Relaxed surfaces of Zn2AsSb3 (P41)

Miller indices refer to the conventional cell with roughly a = 5.8 Å, c = 20.7 Å. A slab's termination, or an adsorbate's site, needn't be the most stable one. Unless it was free, the lattice is the bulk crystal's, which may come from another functional.

A (001) slab (4 As, 12 Sb and 8 Zn atoms), relaxed in r2SCAN with the first 12 atoms held:
24
Lattice="5.8005 0 0 0 5.8005 0 0 0 32.9878" pbc="T T F"
Sb 0.899 1.079 12.337
Zn 4.96 4.876 12.457
Sb 2.997 0.106 13.868
As 5.714 3.014 13.918
Zn 3.853 2.096 15.335
Sb 1.882 3.871 15.453
Sb 4.722 0.899 17.535
Zn 0.925 4.96 17.655
Sb 5.694 2.997 19.065
As 2.787 5.714 19.115
Zn 3.704 3.853 20.533
Sb 1.93 1.882 20.65
Sb 1.305 4.783 6.962
Zn 5.13 0.513 7.726
Sb 0.144 2.844 8.583
As 2.983 0.047 8.787
Zn 2.073 1.967 10.136
Sb 3.907 3.882 10.261
Sb 4.861 4.744 22.737
Zn 0.848 0.899 22.841
As 0.031 2.752 24.256
Sb 2.831 5.759 24.339
Zn 2.182 3.396 25.26
Sb 4.13 1.824 26.043

A (110) slab (12 As, 36 Sb and 24 Zn atoms), relaxed in r2SCAN:
72
Lattice="8.2032 0 0 0 20.7899 0 0 0 26.8388" pbc="T T F"
Sb 1.234 14.414 6.969
Sb 5.21 16.491 7.315
Zn 7.064 14.744 7.909
Zn 2.65 16.325 7.889
Sb 4.267 11.541 8.407
Sb 1.869 2.7 8.9
As 6.054 2.653 9.024
Sb 5.944 7.693 9.037
Sb 0.009 9.333 8.972
Zn 4.079 1.359 9.277
Sb 2.109 13.08 9.315
Sb 6.078 18.095 9.342
Zn 0.039 19.573 9.258
As 1.988 18.147 9.397
As 6.186 13.011 9.462
As 1.962 8.069 9.811
Sb 7.99 1.216 10.033
Zn 4.106 9.403 10.012
Zn 0.001 11.758 10.093
Sb 3.952 19.684 10.224
Zn 5.316 3.895 11.017
Zn 1.124 6.184 11.16
Sb 2.651 4.052 11.267
Sb 6.682 6.184 11.27
Sb 5.426 14.566 11.442
Sb 1.312 16.585 11.448
Zn 2.788 14.382 11.513
Zn 6.884 16.765 11.592
Zn 0.016 1.155 12.659
Sb 4.231 9.393 12.682
Sb 0.142 11.459 12.724
Zn 4.157 19.545 12.858
Sb 6.088 2.613 13.196
Sb 1.989 7.736 13.188
As 1.901 2.579 13.358
As 6.179 7.789 13.387
As 2.2 12.974 13.481
As 6.125 18.184 13.452
Sb 6.217 13.008 13.643
Sb 2.113 18.131 13.65
Zn 8.148 9.15 13.981
Sb 3.96 1.064 14.115
Zn 4.085 11.55 14.18
Sb 8.074 19.788 14.157
Zn 5.421 6.37 15.247
Zn 1.313 3.987 15.326
Sb 6.878 4.171 15.397
Sb 2.789 6.19 15.391
Sb 1.451 14.447 15.571
Sb 5.622 16.579 15.569
Zn 2.978 16.579 15.679
Zn 6.988 14.29 15.821
Sb 0.149 9.289 16.615
Zn 4.101 1.363 16.745
Sb 4.314 11.611 16.806
Zn 8.199 19.798 16.827
As 2.14 18.464 17.028
As 6.119 2.616 17.377
As 2.114 7.752 17.441
Sb 1.993 2.685 17.524
Sb 6.227 7.7 17.497
Zn 4.062 9.178 17.58
Zn 0.023 11.754 17.562
As 6.25 13.048 17.815
Sb 6.36 18.088 17.802
Sb 2.232 13.095 17.939
Sb 4.092 19.728 17.867
Sb 8.038 1.146 18.432
Zn 5.241 4.349 18.93
Zn 1.451 5.93 18.95
Sb 7.094 6.096 19.523
Sb 2.867 4.019 19.87

A (103) slab (12 As, 36 Sb and 24 Zn atoms), relaxed in r2SCAN with the first 26 atoms held:
72
Lattice="5.8005 0 0 0 27.1115 0 0 0 27.423" pbc="T T F"
Sb 2.997 13.997 11.387
As 0.087 0.339 11.588
Zn 1.948 2.014 11.794
Zn 2.096 8.596 12.029
Zn 0.841 25.135 12.078
Sb 1.079 4.469 12.288
As 3.014 6.314 12.546
Sb 5.694 19.838 12.506
Zn 3.704 21.512 12.792
Sb 4.722 17.318 13.133
Sb 3.918 0.966 13.23
Sb 4.901 23.757 13.538
As 5.714 12.179 13.638
Sb 2.803 25.555 13.774
Sb 1.882 13.906 13.966
Sb 0.899 9.725 14.107
Sb 1.93 20.338 14.379
Zn 0.925 16.293 14.544
Sb 0.106 4.296 14.879
As 2.787 17.897 14.904
Sb 3.871 6.227 15.042
Zn 3.853 12.677 15.251
Zn 4.876 1.955 15.478
Zn 4.96 8.53 15.72
Sb 2.997 10.274 15.835
As 0.087 23.727 16.036
As 5.722 4.31 6.967
Sb 1.09 8.392 7.697
Sb 0.05 23.402 7.734
Zn 1.641 5.808 7.851
Zn 0.598 2.29 8.005
As 3.264 9.948 8.045
Zn 2.018 11.884 8.499
Sb 4.553 21.039 8.533
Sb 3.916 4.741 8.806
Zn 4.082 24.94 8.848
Sb 4.922 0.361 9.089
As 5.661 16.152 9.155
Sb 2.838 2.174 9.324
Sb 0.725 13.67 9.803
Sb 1.849 24.031 9.894
Sb 1.62 17.771 9.995
Zn 0.808 20.286 9.966
Sb 0.205 8.002 10.32
As 2.793 21.66 10.48
Sb 3.922 9.889 10.606
Zn 3.76 16.448 10.821
Zn 4.883 5.715 11.034
Zn 4.922 12.187 11.312
Zn 1.851 25.501 16.213
Zn 2.094 4.876 16.503
Zn 0.81 21.416 16.548
Sb 1.047 0.81 16.861
As 3.05 2.602 16.981
Sb 5.759 16.166 16.997
Zn 3.603 17.628 17.316
Sb 4.729 13.64 17.528
Sb 4.608 20.054 17.506
Sb 3.754 24.186 17.522
As 5.787 8.408 18.035
Sb 1.875 10.192 18.441
Zn 1.199 12.788 18.542
Sb 2.73 21.727 18.522
Sb 1.003 6.004 18.639
Zn 4.956 25.93 18.943
Sb 1.91 16.559 19.016
Zn 3.709 8.458 19.342
As 2.953 14.178 19.448
Sb 3.784 2.477 19.493
Sb 0.39 0.919 19.618
Zn 4.515 5.014 19.591
Sb 2.765 6.548 20.779

A (104) slab (12 As, 36 Sb and 24 Zn atoms), relaxed in r2SCAN with the first 24 atoms held:
72
Lattice="5.8005 0 0 0 31.1538 0 0 0 24.1173" pbc="T T F"
As 5.714 18.72 11.037
Sb 5.694 26.462 11.011
Sb 0.106 10.741 11.14
As 0.087 2.973 11.189
Sb 0.899 16.224 11.151
Zn 0.841 0.612 11.343
Sb 4.722 23.879 11.271
Zn 4.876 8.338 11.399
Zn 3.704 28.079 11.533
Zn 1.948 4.603 11.632
Sb 3.871 12.629 11.577
Sb 1.882 20.382 11.609
Sb 1.079 6.962 12.472
Zn 0.925 22.662 12.522
Zn 4.96 14.811 12.578
Sb 4.901 30.194 12.591
Zn 3.853 18.982 12.705
Zn 2.096 11.083 12.804
Sb 3.918 3.36 12.904
Sb 2.997 16.521 12.94
Sb 1.93 26.69 12.935
As 3.014 8.751 12.99
Sb 2.803 0.785 13.082
As 2.787 24.199 13.106
Sb 0.064 30.645 6.806
Sb 0.262 15.231 6.888
As 5.63 7.461 7.068
Sb 0.86 20.649 7.176
Sb 4.569 28.193 7.258
As 5.687 23.124 7.381
Zn 0.587 5.353 7.883
Zn 5.088 13.099 7.961
Zn 4.082 0.825 8.122
Sb 4.211 16.791 8.134
Zn 1.622 8.626 8.182
Sb 1.632 24.725 8.167
Sb 1.102 11.243 8.575
Zn 0.807 27.2 8.574
Sb 4.918 3.306 8.719
Zn 5.038 19.209 8.68
Zn 2.09 15.446 8.896
Zn 3.693 23.287 8.895
Sb 2.94 20.783 9.01
Sb 1.859 30.95 9.039
Sb 3.921 7.661 9.059
Sb 2.825 5.064 9.201
As 2.949 13.086 9.159
As 2.789 28.516 9.262
As 5.771 14.365 14.857
Sb 0.033 6.42 14.99
Sb 5.758 22.202 14.952
As 0.08 29.834 15.047
Sb 1.009 11.913 15.085
Sb 4.738 19.615 15.091
Zn 0.701 27.46 15.156
Zn 4.965 3.904 15.266
Zn 3.6 23.641 15.44
Sb 3.863 8.377 15.453
Sb 1.871 16.069 15.506
Zn 2.033 0.126 15.557
Sb 1.32 2.608 15.989
Zn 4.543 10.929 16.002
Zn 1.202 18.628 15.974
Sb 4.586 25.987 16.116
Zn 2.356 6.313 16.152
Zn 3.693 14.229 16.174
As 3.11 4.159 16.873
Sb 4.044 30.236 16.886
Sb 1.939 22.28 16.968
Sb 2.766 27.717 17.024
As 2.969 19.85 17.072
Sb 2.703 12.151 17.348
